Relaxed structures from a DFT study of the gas-phase oxidative addition IrCp(CO) + NH3 → IrH(NH2)Cp(CO)

They can include metastable forms and fragments. Learned potentials proposed many of the starting structures.

A free molecule (6 C, 8 H, 1 Ir, 1 N and 1 O atoms, singlet), relaxed in ωB97X-D3(BJ):
17
pbc="F F F"
Ir -0.55 0.019 -0.324
C 1.38 0.594 0.769
H 1.533 1.622 1.094
C 1.675 0.093 -0.537
H 2.175 0.64 -1.335
C 1.242 -1.281 -0.58
H 1.346 -1.961 -1.424
C 0.657 -1.592 0.68
H 0.24 -2.557 0.966
C 0.758 -0.429 1.527
H 0.422 -0.353 2.56
C -2.3 -0.478 -0.036
O -3.391 -0.791 0.131
H -0.948 -0.002 -1.849
N -1.032 2.009 -0.491
H -1.499 2.198 -1.371
H -1.709 2.266 0.221
